Relaxed crystal structures

V2O5 (P4/n), relaxed in r2SCAN:
{"group": "P4/n", "origin": 2, "cell": {"a": 6.487, "c": 4.254}, "sites": [["V", "2a", 0.25, 0.75, 0], ["V", "2c", 0.25, 0.25, 0.1329], ["O", "2c", 0.25, 0.25, 0.7614], ["O", "8g", 0.0328, 0.7415, 0.7726]]}

V2O5 (Cmm2), relaxed in r2SCAN:
{"group": "Cmm2", "cell": {"a": 3.548, "b": 11.792, "c": 4.186}, "sites": [["V", "4e", 0, 0.1454, 0], ["O", "2a", 0, 0, 0.1068], ["O", "4e", 0, 0.1437, 0.6225], ["O", "4e", 0, 0.3173, 0.0888]]}

V2O5 (Imm2), relaxed in r2SCAN:
{"group": "Imm2", "cell": {"a": 6.311, "b": 6.52, "c": 4.35}, "sites": [["V", "2a", 0, 0, 0], ["V", "2b", 0, 0.5, 0.1534], ["O", "2a", 0, 0, 0.3639], ["O", "4c", 0.2797, 0, 0.8854], ["O", "4d", 0, 0.2882, 0.9267]]}

V2O5 (P21/c), relaxed in r2SCAN:
{"group": "P2_1/c", "cell": {"a": 7.584, "b": 7.323, "c": 7.97, "beta": 121.9}, "sites": [["V", "4e", 0.7467, 0.2785, 0.0516], ["V", "4e", 0.7489, 0.8742, 0.2542], ["O", "4e", 0.7464, 0.3461, 0.2392], ["O", "4e", 0.9714, 0.747, 0.3531], ["O", "4e", 0.5346, 0.7361, 0.144], ["O", "4e", 0.7376, 0.0225, 0.0857], ["O", "4e", 0.7559, 0.0008, 0.4375]]}

V2O5 (Pnma), relaxed in r2SCANh:
{"group": "Pnma", "cell": {"a": 9.955, "b": 3.554, "c": 10.151}, "sites": [["V", "4c", 0.3748, 0.25, 0.511], ["V", "4c", 0.0714, 0.25, 0.6015], ["O", "4c", 0.5712, 0.25, 0.4664], ["O", "4c", 0.2455, 0.25, 0.6324], ["O", "4c", 0.2942, 0.25, 0.3796], ["O", "4c", 0.9362, 0.25, 0.4584], ["O", "4c", 1.0003, 0.25, 0.7387]]}
